Relaxed surfaces of GeV7 (Im-3m)

Miller indices refer to the conventional cell with roughly a = 6.0 Å. A slab's termination, or an adsorbate's site, needn't be the most stable one. Unless it was free, the lattice is the bulk crystal's, which may come from another functional.

A (110) slab (3 Ge and 21 V atoms), relaxed in r2SCAN with the first 8 atoms held:
24
Lattice="5.1614 0 0 -1.7205 4.8663 0 0 0 25.0958" pbc="T T F"
Ge 0 0 11.494
V 2.581 0 11.494
V -0.86 2.433 11.494
V 1.72 2.433 11.494
V 0.86 1.217 13.601
V 3.441 1.217 13.601
V 0 3.65 13.601
V 2.581 3.65 13.601
Ge 1.72 2.433 7.098
V 0 0 7.288
V 2.581 0 7.48
V -0.86 2.433 7.48
V 0.861 1.217 9.356
V 3.455 1.206 9.412
V 2.58 3.649 9.356
V -0.014 3.66 9.412
V 0 0 15.727
V 2.581 0 15.714
V -0.86 2.433 15.714
Ge 1.72 2.433 15.741
V 3.399 1.246 17.709
V 0.042 3.62 17.709
V 0.778 1.101 17.784
V 2.663 3.766 17.784

A (310) slab (6 Ge and 42 V atoms), relaxed in r2SCAN with the first 16 atoms held:
48
Lattice="5.9599 0 0 -2.98 9.4235 0 0 0 24.9258" pbc="T T F"
V 1.49 2.827 11.049
V 4.47 2.827 11.049
V 0 7.539 11.049
Ge 2.98 7.539 11.049
V 0 0.942 11.992
V 2.98 0.942 11.992
V -1.49 5.654 11.992
V 1.49 5.654 11.992
Ge 0 3.769 12.934
V 2.98 3.769 12.934
V -1.49 8.481 12.934
V 1.49 8.481 12.934
V 1.49 1.885 13.876
V 4.47 1.885 13.876
V 0 6.596 13.876
V 2.98 6.596 13.876
V 1.356 0.91 7.433
V 4.604 0.91 7.433
Ge 0 5.688 7.385
V 2.98 5.816 7.471
V 1.518 3.843 8.196
V 4.442 3.843 8.196
V 0 8.621 8.205
V 2.98 8.562 8.296
V 0 1.886 9.14
V -1.5 6.633 9.147
V 1.5 6.633 9.147
Ge 2.98 1.919 9.153
V 1.509 0.012 10.111
V 4.451 0.012 10.111
V 0 4.689 10.058
V 2.98 4.703 10.073
V 1.511 4.732 14.849
V 4.449 4.732 14.849
Ge 0 9.412 14.832
V 2.98 9.421 14.821
V 0 2.83 15.683
V 2.98 2.752 15.773
V -1.511 7.543 15.798
V 1.511 7.543 15.798
V 1.407 0.901 16.706
V 4.553 0.901 16.706
V 0 5.599 16.74
Ge 2.98 5.68 16.925
V 1.425 3.626 17.367
V 4.535 3.626 17.367
V 0 8.567 17.358
V 2.98 8.368 17.516

A (211) slab (5 Ge and 35 V atoms), relaxed in r2SCAN with the first 16 atoms held:
40
Lattice="5.1614 0 0 0 8.4286 0 0 0 25.5091" pbc="T T F"
V 0 0 10.93
V 2.581 0 10.93
Ge 0 4.214 10.93
V 2.581 4.214 10.93
V 0.86 2.107 12.146
V 3.441 2.107 12.146
V 0.86 6.321 12.146
V 3.441 6.321 12.146
Ge 1.72 0 13.363
V 4.301 0 13.363
V 1.72 4.214 13.363
V 4.301 4.214 13.363
V 0 2.107 14.579
V 2.581 2.107 14.579
V 0 6.321 14.579
V 2.581 6.321 14.579
V 5.096 2.04 7.438
V 2.279 2.243 7.449
V 2.279 6.186 7.449
V 5.096 6.388 7.438
Ge 3.443 0 8.322
V 0.857 0 8.548
V 0.904 4.214 8.469
V 3.403 4.214 8.54
V 1.673 2.133 9.724
V 4.275 2.08 9.667
V 1.673 6.296 9.724
V 4.275 6.348 9.667
V 0.937 0 15.799
V 3.46 0 15.801
Ge 3.438 4.214 15.76
V 0.846 4.214 15.898
V 1.706 2.114 17.03
V 4.207 2.104 17.05
V 1.706 6.315 17.03
V 4.207 6.324 17.05
V 2.65 0 18
V 4.899 4.214 18.05
Ge 0.059 0 18.2
V 2.737 4.214 18.224

A (100) slab (4 Ge and 28 V atoms), relaxed in r2SCAN with the first 16 atoms held:
32
Lattice="5.9599 0 0 0 5.9599 0 0 0 24.9899" pbc="T T F"
V 0 0 10.26
V 2.98 0 10.26
V 0 2.98 10.26
Ge 2.98 2.98 10.26
V 1.49 1.49 11.75
V 4.47 1.49 11.75
V 1.49 4.47 11.75
V 4.47 4.47 11.75
Ge 0 0 13.24
V 2.98 0 13.24
V 0 2.98 13.24
V 2.98 2.98 13.24
V 1.49 1.49 14.73
V 4.47 1.49 14.73
V 1.49 4.47 14.73
V 4.47 4.47 14.73
Ge 0 0 7.258
V 2.98 0 7.385
V 0 2.98 7.385
V 2.98 2.98 7.604
V 1.496 1.496 8.743
V 4.464 1.496 8.743
V 1.496 4.464 8.743
V 4.464 4.464 8.743
V 0 0 16.102
V 2.98 0 16.264
V 0 2.98 16.264
Ge 2.98 2.98 16.347
V 1.307 1.307 17.635
V 4.653 1.307 17.635
V 1.307 4.653 17.635
V 4.653 4.653 17.635

A (321) slab (7 Ge and 49 V atoms), relaxed in r2SCAN with the first 24 atoms held:
56
Lattice="5.1614 0 0 -1.7205 12.8749 0 0 0 24.9136" pbc="T T F"
V 0.86 3.219 10.466
V 3.441 3.219 10.466
V 0 9.656 10.466
V 2.581 9.656 10.466
V 1.72 0.92 11.262
V 4.301 0.92 11.262
V 0.86 7.357 11.262
Ge 3.441 7.357 11.262
V 1.72 5.058 12.059
V 4.301 5.058 12.059
V 0.86 11.495 12.059
V 3.441 11.495 12.059
Ge 0 2.759 12.855
V 2.581 2.759 12.855
V -0.86 9.196 12.855
V 1.72 9.196 12.855
V 0.86 0.46 13.651
V 3.441 0.46 13.651
V 0 6.897 13.651
V 2.581 6.897 13.651
V 0.86 4.598 14.448
V 3.441 4.598 14.448
Ge 0 11.036 14.448
V 2.581 11.036 14.448
V 2.715 12.568 7.404
V 3.297 5.869 7.497
V 0.516 6.06 7.493
V 0.206 12.292 7.543
Ge 1.634 3.669 7.934
V 0.796 10.016 8.123
V 3.357 10.276 8.123
V 4.21 3.73 8.157
V 0.065 1.407 8.833
V 2.689 1.411 8.833
V -0.849 7.877 8.826
V 1.669 7.83 8.909
V -0.846 11.964 9.642
V 2.53 5.509 9.67
V -0.064 5.554 9.702
Ge 1.724 11.937 9.687
V 1.74 2.298 15.208
V 4.36 2.31 15.234
V 0.849 8.713 15.246
V 3.455 8.784 15.2
V 4.2 6.416 15.99
V -1.696 12.857 16.022
V 2.566 0.006 16.084
Ge 1.58 6.402 16.149
V 2.575 4.114 16.66
V 1.706 10.507 16.74
V -0.006 4.097 16.838
V -0.921 10.52 16.873
V 0.943 1.839 17.348
V 2.759 8.357 17.406
V -0.079 8.301 17.451
Ge 3.506 1.899 17.611

A (431) slab (9 Ge and 63 V atoms), relaxed in r2SCAN with the first 28 atoms held:
72
Lattice="5.1614 0 0 1.7205 17.5455 0 0 0 25.0795" pbc="T T F"
V 1.72 4.386 10.787
V 4.301 4.386 10.787
V 2.581 13.159 10.787
V 5.161 13.159 10.787
V 2.581 2.024 11.371
Ge 5.161 2.024 11.371
V 3.441 10.797 11.371
V 6.022 10.797 11.371
V 1.72 8.435 11.955
V 4.301 8.435 11.955
V 2.581 17.208 11.955
V 5.161 17.208 11.955
V 2.581 6.073 12.54
V 5.161 6.073 12.54
Ge 3.441 14.846 12.54
V 6.022 14.846 12.54
V 0.86 3.712 13.124
V 3.441 3.712 13.124
V 1.72 12.484 13.124
V 4.301 12.484 13.124
V 1.72 1.35 13.709
V 4.301 1.35 13.709
V 2.581 10.122 13.709
Ge 5.161 10.122 13.709
V 0.86 7.761 14.293
V 3.441 7.761 14.293
V 1.72 16.533 14.293
V 4.301 16.533 14.293
V 4.995 0.901 7.498
V 2.202 1.078 7.483
Ge 5.053 16.201 7.678
V 4.462 7.54 7.992
V 1.943 7.281 8.112
V 2.481 16.196 8.051
V 2.52 4.962 8.482
V 5.087 5.21 8.506
V 3.388 13.825 8.469
V 5.969 13.918 8.634
Ge 1.704 11.482 8.896
V 0.867 2.775 8.996
V 3.384 2.708 9.06
V 4.283 11.564 9.143
V 4.234 0.325 9.61
V 1.642 0.372 9.647
V 2.72 9.146 9.58
V 5.251 9.123 9.562
Ge 3.453 6.726 10.214
V 0.882 6.766 10.177
V 1.721 15.515 10.247
V 4.293 15.503 10.175
V 5.189 14.167 14.843
Ge 1.71 5.403 14.906
V 4.286 5.434 14.879
V 2.646 14.173 14.868
V 5.159 3.099 15.429
V 3.486 11.752 15.449
V 2.553 3.022 15.474
V 6.033 11.788 15.511
V 0.759 0.656 15.992
V 1.743 9.376 16.027
V 4.296 9.325 16.082
Ge 3.301 0.63 16.155
V 5.178 7.098 16.542
V 6.018 15.841 16.454
V 2.626 7.212 16.564
V 3.435 15.805 16.621
V 4.396 13.505 16.923
V 3.359 4.749 17.068
V 0.72 4.688 17.201
Ge 1.794 13.552 17.197
V 1.656 2.384 17.605
V 4.485 2.474 17.567

A (431) slab (9 Ge and 63 V atoms), relaxed in r2SCAN with the first 32 atoms held:
72
Lattice="5.1614 0 0 1.7205 17.5455 0 0 0 24.4951" pbc="T T F"
V 2.581 5.061 10.202
V 5.161 5.061 10.202
V 3.441 13.834 10.202
V 6.022 13.834 10.202
V 0.86 2.699 10.787
V 3.441 2.699 10.787
Ge 1.72 11.472 10.787
V 4.301 11.472 10.787
V 1.72 0.337 11.371
V 4.301 0.337 11.371
V 2.581 9.11 11.371
V 5.161 9.11 11.371
V 0.86 6.748 11.955
Ge 3.441 6.748 11.955
V 1.72 15.521 11.955
V 4.301 15.521 11.955
V 1.72 4.386 12.54
V 4.301 4.386 12.54
V 2.581 13.159 12.54
V 5.161 13.159 12.54
V 2.581 2.024 13.124
Ge 5.161 2.024 13.124
V 3.441 10.797 13.124
V 6.022 10.797 13.124
V 1.72 8.435 13.709
V 4.301 8.435 13.709
V 2.581 17.208 13.709
V 5.161 17.208 13.709
V 2.581 6.073 14.293
V 5.161 6.073 14.293
Ge 3.441 14.846 14.293
V 6.022 14.846 14.293
Ge 5.086 8.053 7.298
V 6.201 16.936 7.399
V 3.71 16.751 7.538
V 2.495 8.069 7.561
V 3.419 5.781 7.895
V 4.299 14.45 7.93
V 1.732 14.61 7.943
V 0.85 5.748 8.077
Ge 1.723 3.341 8.306
V 2.584 12.31 8.428
V 5.143 12.219 8.509
V 4.301 3.471 8.568
V 0.1 1.02 8.975
V 2.735 1.042 8.993
V 3.42 9.832 9.033
V 6.037 9.789 8.989
V 4.236 7.434 9.632
V 2.628 16.229 9.602
Ge 5.203 16.188 9.643
V 1.696 7.439 9.657
V 1.74 12.529 14.843
V 0.925 3.714 14.891
V 3.51 3.676 14.854
V 4.293 12.449 14.891
V 1.764 1.337 15.438
V 2.494 10.099 15.42
V 4.28 1.288 15.493
Ge 5.044 10.033 15.582
V 0.874 7.652 15.896
V 3.433 7.717 16.046
V 1.838 16.468 15.972
V 4.413 16.645 16.023
V 4.411 5.375 16.483
V 5.103 14.185 16.476
V 2.468 14.109 16.599
Ge 1.841 5.397 16.816
V 2.934 2.962 17.017
V 5.311 3.145 17.005
V 3.418 11.782 17.022
V 6.216 11.906 16.974

A (210) slab (8 Ge and 56 V atoms), relaxed in r2SCAN with the first 20 atoms held:
64
Lattice="5.9599 0 0 0 13.3268 0 0 0 25.2214" pbc="T T F"
V 1.49 0.666 11.278
V 4.47 0.666 11.278
V 1.49 7.33 11.278
V 4.47 7.33 11.278
V 0 5.331 11.944
V 2.98 5.331 11.944
V 0 11.994 11.944
Ge 2.98 11.994 11.944
V 1.49 3.332 12.611
V 4.47 3.332 12.611
V 1.49 9.995 12.611
V 4.47 9.995 12.611
V 0 1.333 13.277
V 2.98 1.333 13.277
Ge 0 7.996 13.277
V 2.98 7.996 13.277
V 1.49 5.997 13.943
V 4.47 5.997 13.943
V 1.49 12.66 13.943
V 4.47 12.66 13.943
V 1.573 12.757 7.586
V 4.387 12.757 7.586
Ge 0 10.671 7.725
V 2.98 10.759 7.952
V 2.98 4.094 8.089
V 0 3.87 8.222
V 1.577 2.048 8.615
V 4.383 2.048 8.615
V 1.474 8.783 8.784
V 4.486 8.783 8.784
Ge 2.98 6.691 9.138
V 0 0.069 9.274
V 0 6.682 9.271
V 2.98 0.013 9.369
V 1.51 4.665 9.911
V 4.45 4.665 9.911
V 1.47 11.326 9.922
V 4.49 11.326 9.922
Ge 0 2.674 10.599
V 2.98 2.677 10.609
V 0 9.296 10.649
V 2.98 9.356 10.637
V 0 4.027 14.608
Ge 2.98 4.022 14.638
V 0 10.668 14.649
V 2.98 10.669 14.664
V 1.484 2.009 15.237
V 4.476 2.009 15.237
V 1.479 8.63 15.291
V 4.481 8.63 15.291
V 0 6.585 15.883
V 2.98 0.024 15.959
V 2.98 6.542 15.965
Ge 0 13.318 15.953
V 1.382 4.657 16.594
V 4.578 4.657 16.594
V 1.468 11.263 16.616
V 4.492 11.263 16.616
V 2.98 2.714 17.148
V 0 9.214 17.061
V 0 2.603 17.166
Ge 2.98 9.317 17.172
V 1.649 0.844 17.763
V 4.31 0.844 17.763
